Relaxed crystal structures

Cs2RbCuF6 (Fm-3m), relaxed in r2SCAN+U:
{"group": "Fm-3m", "cell": {"a": 9.115}, "sites": [["Cs", "8c", 0.25, 0.25, 0.25], ["Rb", "4a", 0, 0, 0], ["Cu", "4b", 0.5, 0.5, 0.5], ["F", "24e", 0.2918, 0, 0]]}

RbBiF4 (R-3m), relaxed in r2SCAN+U:
{"group": "R-3m", "cell": {"a": 4.165, "c": 21.897}, "sites": [["Bi", "3a", 0, 0, 0], ["Rb", "3b", 0, 0, 0.5], ["F", "6c", 0, 0, 0.1019], ["F", "6c", 0, 0, 0.3546]]}

RbLaF4 (R-3m), relaxed in r2SCAN+U:
{"group": "R-3m", "cell": {"a": 4.245, "c": 21.999}, "sites": [["La", "3a", 0, 0, 0], ["Rb", "3b", 0, 0, 0.5], ["F", "6c", 0, 0, 0.1038], ["F", "6c", 0, 0, 0.3565]]}

RbNdF4 (R-3m), relaxed in r2SCAN+U:
{"group": "R-3m", "cell": {"a": 4.15, "c": 22.174}, "sites": [["Nd", "3a", 0, 0, 0], ["Rb", "3b", 0, 0, 0.5], ["F", "6c", 0, 0, 0.1018], ["F", "6c", 0, 0, 0.3547]]}

RbBaBiF6 (Cm), relaxed in r2SCAN+U:
{"group": "Cm", "cell": {"a": 13.239, "b": 6.222, "c": 4.291, "beta": 108.28}, "sites": [["Rb", "2a", 0, 0, 0], ["Ba", "2a", 0.3329, 0, 0.3386], ["Bi", "2a", 0.6641, 0, 0.6286], ["F", "4b", 0.0187, 0.286, 0.5189], ["F", "4b", 0.1718, 0.2919, 0.2049], ["F", "4b", 0.3131, 0.2494, 0.8207]]}

RbBaPbF5 (Cc), relaxed in r2SCAN+U:
{"group": "Cc", "cell": {"a": 14.047, "b": 6.165, "c": 8.461, "beta": 108.07}, "sites": [["Rb", "4a", 0, 0.0039, 0], ["Ba", "4a", 0.1777, 0.4818, 0.3334], ["Pb", "4a", 0.3264, 0.0242, 0.6692], ["F", "4a", 0.1697, 0.2532, 0.0682], ["F", "4a", 0.1777, 0.2391, 0.5942], ["F", "4a", 0.331, 0.2313, 0.4255], ["F", "4a", 0.3327, 0.2486, 0.8978], ["F", "4a", 0.4958, 0.1747, 0.7493]]}

RbPbBiF6 (Cm), relaxed in r2SCAN+U:
{"group": "Cm", "cell": {"a": 12.902, "b": 6.213, "c": 4.147, "beta": 108.15}, "sites": [["Rb", "2a", 0, 0, 0], ["Pb", "2a", 0.3355, 0, 0.3402], ["Bi", "2a", 0.6653, 0, 0.6441], ["F", "4b", 0.013, 0.2922, 0.5132], ["F", "4b", 0.1735, 0.2919, 0.1911], ["F", "4b", 0.3155, 0.238, 0.8189]]}

RbSrBiF6 (Cm), relaxed in r2SCAN+U:
{"group": "Cm", "cell": {"a": 12.811, "b": 6.132, "c": 4.137, "beta": 108.38}, "sites": [["Rb", "2a", 0, 0, 0], ["Sr", "2a", 0.3345, 0, 0.3383], ["Bi", "2a", 0.6672, 0, 0.652], ["F", "4b", 0.0143, 0.291, 0.5144], ["F", "4b", 0.1778, 0.2873, 0.1919], ["F", "4b", 0.3172, 0.2318, 0.8217]]}

RbPbLaF6 (Imm2), relaxed in r2SCAN+U:
{"group": "Imm2", "cell": {"a": 4.178, "b": 6.219, "c": 12.435}, "sites": [["Rb", "2a", 0, 0, 0], ["Pb", "2a", 0, 0, 0.3382], ["La", "2a", 0, 0, 0.6662], ["F", "4d", 0, 0.211, 0.5048], ["F", "4d", 0, 0.2582, 0.8151], ["F", "4d", 0, 0.2886, 0.1725]]}

Rb2SrPbF6 (P21/c), relaxed in r2SCAN+U:
{"group": "P2_1/n", "cell": {"a": 6.556, "b": 6.711, "c": 9.303, "beta": 90.01}, "sites": [["Sr", "2a", 0, 0, 0], ["Pb", "2d", 0, 0, 0.5], ["Rb", "4e", 0.5143, 0.954, 0.2502], ["F", "4e", 0.0962, 0.0384, 0.2476], ["F", "4e", 0.7103, 0.2074, 0.0515], ["F", "4e", 0.2055, 0.2877, 0.9475]]}

RbBaBiF6 (P-6), relaxed in r2SCAN+U:
{"group": "P-6", "cell": {"a": 6.717, "c": 3.775}, "sites": [["Bi", "1a", 0, 0, 0], ["Ba", "1d", "1/3", "2/3", 0.5], ["Rb", "1f", "2/3", "1/3", 0.5], ["F", "3j", 0.6218, 0.9649, 0], ["F", "3k", 0.2302, 1.0018, 0.5]]}

RbBaBiF6 (Cc), relaxed in r2SCAN+U:
{"group": "Cc", "cell": {"a": 7.497, "b": 12.71, "c": 8.613, "beta": 124.96}, "sites": [["Bi", "4a", 0, 0.0008, 0.268], ["Ba", "4a", 0.0004, 0.3372, 0.248], ["Rb", "4a", 0.0006, 0.6717, 0.2482], ["F", "4a", 0.2135, 1.0004, 0.0865], ["F", "4a", 0.7909, -0.0018, 0.8798], ["F", "4a", 0.2688, 0.3609, 0.1429], ["F", "4a", 0.7327, 0.6372, 0.8511], ["F", "4a", 0.2726, 0.6554, 0.1221], ["F", "4a", 0.7266, 0.3431, 0.8733]]}

RbBaBiF6 (P3), relaxed in r2SCAN+U:
{"group": "P3", "cell": {"a": 6.641, "c": 4.06}, "sites": [["Rb", "1a", 0, 0, 0], ["Ba", "1b", "1/3", "2/3", 0.4223], ["Bi", "1c", "2/3", "1/3", 0.8202], ["F", "3d", 0.0545, 0.4291, 0.9214], ["F", "3d", 0.391, 0.2727, 0.4589]]}
